Relaxed surfaces of TeCu (P3m1)

Miller indices refer to the conventional cell with roughly a = 4.1 Å, c = 22.9 Å. A slab's termination, or an adsorbate's site, needn't be the most stable one. Unless it was free, the lattice is the bulk crystal's, which may come from another functional.

A (0001) slab (7 Cu and 7 Te atoms), relaxed in r2SCAN+D4 with the first 7 atoms held:
14
Lattice="4.0997 0 0 -2.0498 3.5504 0 0 0 34.2632" pbc="T T F"
Cu 0 2.367 13.299
Te 2.05 1.183 14.06
Te 2.05 1.183 16.864
Cu 0 0 17.617
Te 0 0 20.151
Cu 0 2.367 21.19
Cu 0 0 22.723
Te 0 0 7.128
Cu 0 2.367 8.176
Cu 0 0 9.661
Te 0 2.367 10.781
Te 0 2.367 23.762
Cu 0 2.367 26.312
Te 2.05 1.183 27.133

A (01-13) slab (28 Cu and 28 Te atoms), relaxed in r2SCAN+D4 with the first 25 atoms held:
56
Lattice="4.0997 0 0 -2.0498 25.1961 0 0 0 28.3403" pbc="T T F"
Te 0 17.068 11.415
Cu 2.05 25.162 11.558
Te 2.05 13.29 11.872
Te 0 9.811 12.189
Cu 0 14.732 12.505
Cu 2.05 6.08 12.623
Cu 2.05 10.993 12.943
Cu 0 2.295 13.083
Te 0 7.27 13.374
Cu 2.05 20.858 13.565
Te 2.05 3.792 13.691
Cu 0 17.122 14.002
Te 2.05 25.185 14.159
Te 0 22.119 14.283
Te 2.05 18.569 14.633
Cu 2.05 1.467 14.775
Te 0 14.791 15.089
Te 2.05 11.312 15.406
Cu 2.05 16.233 15.723
Cu 0 7.581 15.841
Cu 0 12.494 16.161
Cu 2.05 3.796 16.301
Te 2.05 8.771 16.592
Cu 0 22.359 16.783
Te 0 5.293 16.908
Te 0 18.717 7.82
Te 2.05 15.604 8.022
Te 0 11.808 8.422
Te 2.05 8.384 8.749
Cu 0 14.361 8.82
Cu 2.05 17.974 9.227
Cu 2.05 13.064 9.302
Cu 0 9.549 9.664
Cu 0 4.607 10.038
Te 2.05 5.942 10.077
Cu 0 19.388 10.227
Te 0 2.167 10.269
Cu 2.05 15.602 10.615
Te 2.05 20.662 11.052
Te 0 23.696 11.334
Cu 2.05 1.406 11.701
Cu 0 17.308 17.102
Te 2.05 23.789 17.083
Cu 2.05 18.807 17.179
Te 2.05 1.466 17.334
Te 0 20.131 17.854
Cu 0 2.955 17.954
Te 2.05 16.491 18.456
Te 0 12.716 18.69
Cu 2.05 14.057 18.735
Cu 2.05 9.094 19.098
Cu 0 5.367 19.538
Te 0 10.272 19.999
Cu 2.05 4.206 20.208
Te 2.05 6.785 20.177
Te 0 2.825 20.508

A (01-13) slab (42 Cu and 42 Te atoms), relaxed in r2SCAN+D4 with the first 25 atoms held:
84
Lattice="4.0997 0 0 -2.0498 25.1961 0 0 0 34.7754" pbc="T T F"
Te 2.05 18.569 14.633
Cu 2.05 1.467 14.775
Te 0 14.791 15.089
Te 2.05 11.312 15.406
Cu 2.05 16.233 15.723
Cu 0 7.581 15.841
Cu 0 12.494 16.161
Cu 2.05 3.796 16.301
Te 2.05 8.771 16.592
Cu 0 22.359 16.783
Te 0 5.293 16.908
Cu 2.05 18.623 17.22
Te 2.05 1.49 17.376
Te 2.05 23.62 17.5
Te 0 20.07 17.85
Cu 0 2.968 17.993
Te 2.05 16.292 18.307
Te 0 12.813 18.624
Cu 0 17.733 18.94
Cu 2.05 9.082 19.058
Cu 2.05 13.995 19.378
Cu 0 5.297 19.518
Te 0 10.272 19.809
Cu 2.05 23.86 20
Te 2.05 6.794 20.126
Te 0.421 17.713 7.888
Te -0.465 11.503 8.304
Te 1.317 15.032 8.489
Te 1.913 8.048 8.792
Cu 2.456 17.948 9.444
Cu -0.147 9.312 9.577
Cu 1.55 12.203 9.61
Cu -0.586 13.775 9.713
Te 1.956 5.437 9.762
Cu 0.366 19.114 10.151
Te 0.016 2.101 10.57
Te 2.384 20.48 10.692
Cu 2.058 15.619 10.897
Cu -0.085 4.723 11.142
Te -0.017 17.009 11.692
Te 0.037 23.658 11.759
Cu 2.072 1.314 11.973
Te 1.99 13.11 11.968
Te -0.02 9.616 12.088
Cu -2.017 25.105 12.084
Cu 1.994 5.93 12.279
Cu -0.055 14.568 12.43
Cu 2.038 10.747 12.963
Cu 0.014 2.291 13.244
Cu 2.164 20.698 13.221
Te -0.048 7.105 13.291
Te 2.062 3.831 13.785
Te 0.11 21.96 14.086
Cu -0.005 17.16 14.223
Te -2.048 25.186 14.704
Cu 0.002 20.104 20.439
Te -0.003 2.947 20.585
Te 0 25.123 20.654
Te 2.052 21.541 20.911
Cu 2.047 4.437 21.136
Te 0 17.747 21.471
Te 2.049 14.38 21.927
Cu 2.049 19.189 22.241
Cu -0.001 10.651 22.282
Cu 2.051 6.773 22.703
Cu -0.001 15.562 22.907
Te 2.049 11.822 23.127
Te 0.001 8.289 23.228
Cu -0.001 25.187 23.167
Cu 2.049 21.625 23.509
Te -0.001 1.347 23.592
Te 2.05 4.425 23.7
Cu -0.001 20.254 23.72
Cu 2.049 16.648 24.072
Cu 0 5.934 24.305
Te 0 22.926 24.298
Te 2.049 19.215 24.846
Te -0.001 15.958 25.463
Cu 2.051 12.165 25.606
Cu 0.002 8.345 25.865
Te 2.052 9.779 26.481
Te 0.001 13.354 26.453
Cu 2.052 7.217 26.631
Te 0.002 5.826 26.868

A (10-13) slab (28 Cu and 28 Te atoms), relaxed in r2SCAN+D4 with the first 22 atoms held:
56
Lattice="4.0997 0 0 2.0498 25.1961 0 0 0 26.7006" pbc="T T F"
Te 2.05 6.309 11.103
Te 4.1 20.682 11.278
Cu 2.05 12.619 11.435
Cu 2.05 2.078 11.741
Cu 4.1 10.729 11.859
Te 4.1 17.116 12.227
Cu 4.1 22.988 12.354
Cu 4.1 6.491 12.494
Cu 2.05 21.16 12.807
Te 4.1 13.066 12.949
Te 4.1 2.267 13.135
Te 4.1 8.787 13.565
Te 2.05 23.485 13.891
Cu 4.1 15.355 14.017
Te 4.1 4.808 14.321
Te 2.05 19.181 14.496
Cu 4.1 11.118 14.652
Cu 4.1 0.577 14.959
Cu 2.05 9.228 15.077
Te 2.05 15.615 15.444
Cu 2.05 21.487 15.572
Cu 2.05 4.99 15.711
Te 4.1 11.208 7.299
Te 4.1 0.792 7.386
Te 4.1 8.381 7.759
Te 2.05 21.915 8.159
Te 2.05 18.709 8.516
Cu 2.05 11.933 8.651
Cu 4.099 2.744 8.816
Cu 2.05 8 9.204
Cu 4.1 13.128 9.182
Cu 2.05 24.286 9.244
Cu 4.1 22.581 9.542
Te 2.05 14.5 9.618
Te 2.05 3.734 9.808
Cu 4.1 18.394 9.957
Te 2.05 10.15 10.575
Cu 2.05 17.084 10.676
Te 4.1 24.905 10.714
Te 2.05 11.789 15.859
Cu 4.1 19.182 16.032
Te 2.05 0.781 16.374
Cu 4.1 8.878 16.702
Cu 2.05 17.842 16.818
Te 2.05 7.339 16.963
Te 4.1 22.197 17.029
Cu 2.05 13.888 17.293
Te 2.05 3.315 17.659
Cu 2.05 9.929 17.689
Te 4.099 17.719 18.346
Cu 4.1 20.139 18.289
Cu 4.099 24.351 18.405
Cu 4.1 2.158 18.613
Te 4.099 13.443 18.752
Te 4.1 10.624 19.057
Te 2.05 25.111 19.681

A (10-13) slab (42 Cu and 42 Te atoms), relaxed in r2SCAN+D4 with the first 22 atoms held:
84
Lattice="4.0997 0 0 2.0498 25.1961 0 0 0 33.1357" pbc="T T F"
Te 4.1 4.808 14.321
Te 2.05 19.181 14.496
Cu 4.1 11.118 14.652
Cu 4.1 0.577 14.959
Cu 2.05 9.228 15.077
Te 2.05 15.615 15.444
Cu 2.05 21.487 15.572
Cu 2.05 4.99 15.711
Cu 4.1 19.659 16.024
Te 2.05 11.565 16.167
Te 2.05 0.766 16.353
Te 2.05 7.287 16.783
Te 4.1 21.984 17.109
Cu 2.05 13.854 17.234
Te 2.05 3.307 17.538
Te 4.1 17.68 17.713
Cu 2.05 9.617 17.87
Cu 4.1 24.272 18.176
Cu 4.1 7.728 18.294
Te 4.1 14.115 18.662
Cu 4.1 19.987 18.789
Cu 4.1 3.489 18.929
Te 4.099 11.372 7.369
Te 4.099 0.838 7.712
Te 4.099 8.571 7.691
Te 2.05 21.916 8.285
Te 2.05 18.84 8.542
Cu 2.05 11.994 8.772
Cu 2.049 8.173 9.127
Te 2.045 3.823 9.465
Cu 4.1 13.163 9.45
Te 2.05 14.636 9.462
Cu 2.05 24.261 9.466
Cu 4.095 2.336 9.726
Cu 4.1 22.56 9.688
Cu 4.1 18.476 9.986
Cu 2.051 17.081 10.614
Te 2.046 10.212 10.686
Te 2.049 6.329 10.87
Te 4.1 24.84 10.927
Cu 2.056 12.776 11.316
Cu 2.048 2.233 11.487
Te 4.101 20.666 11.471
Cu 4.095 10.671 12.055
Te 4.101 17.015 12.123
Cu 4.099 6.431 12.366
Cu 4.099 22.937 12.593
Te 4.105 13.078 12.938
Cu 2.051 21.161 12.894
Te 4.098 2.284 13.046
Te 4.099 8.681 13.651
Cu 4.099 15.339 14.038
Te 2.049 23.485 14.002
Cu 2.05 18.286 19.149
Te 4.099 10.193 19.278
Te 2.05 24.53 19.62
Te 4.106 5.768 20.01
Te 2.05 20.574 20.291
Cu 4.098 12.439 20.58
Te 2.053 16.231 20.73
Te 4.1 1.852 20.878
Cu 4.091 8.189 20.852
Cu 2.054 22.828 21.426
Cu 2.057 6.056 21.627
Cu 2.053 18.601 21.891
Te 2.048 12.614 22.102
Te 2.042 8.657 22.207
Cu 4.103 16.65 22.27
Cu 2.05 1.876 22.36
Te 4.103 22.856 22.839
Cu 2.053 14.947 23.081
Cu 4.103 5.719 23.341
Te 2.053 4.221 23.538
Te 4.102 19.034 23.61
Cu 2.048 10.7 23.741
Cu 2.052 17.25 23.956
Cu 2.052 6.878 24.121
Te 2.048 0.138 24.225
Te 4.101 15.558 24.658
Cu 4.104 21.292 24.898
Te 4.098 10.303 25.174
Cu 2.049 24.156 25.172
Te 4.101 7.512 25.52
Te 2.055 21.925 26.256

A (10-10) slab (21 Cu and 21 Te atoms), relaxed in r2SCAN+D4 with the first 14 atoms held:
42
Lattice="4.0997 0 0 0 22.834 0 0 0 23.7278" pbc="T T F"
Cu 2.05 2.532 10.68
Cu 2.05 10.474 10.68
Te 2.05 13.009 10.68
Cu 2.05 15.581 10.68
Te 2.05 22.822 10.68
Cu 0 1.067 11.864
Te 0 3.632 11.864
Cu 0 6.157 11.864
Cu 0 14.047 11.864
Te 0 16.626 11.864
Cu 0 19.151 11.864
Te 2.05 6.918 13.047
Te 2.05 9.722 13.047
Te 2.05 19.991 13.047
Te 0 12.694 6.612
Te 0 22.389 7.367
Cu 0 14.99 7.704
Cu 2.05 13.533 7.915
Te 2.05 3.526 8.127
Cu 2.05 0.773 8.229
Cu 0 2.062 8.241
Te 2.05 16.363 8.195
Cu 2.05 18.775 8.753
Cu 0 12.626 9.142
Te 0 6.758 9.374
Te 0 9.611 9.394
Te 0 19.985 9.357
Cu 2.05 5.22 10.196
Te 0 13.097 14.244
Cu 0 10.469 14.314
Te 0 22.784 14.256
Cu 0 2.758 14.382
Cu 0 15.956 14.394
Cu 2.05 14.534 14.523
Cu 2.05 1.347 14.63
Cu 2.05 6.174 15.456
Cu 2.05 19.465 15.502
Te 2.05 16.911 15.56
Te 2.05 3.637 15.698
Te 0 20.694 16.364
Te 0 7.03 16.694
Te 0 9.714 16.693
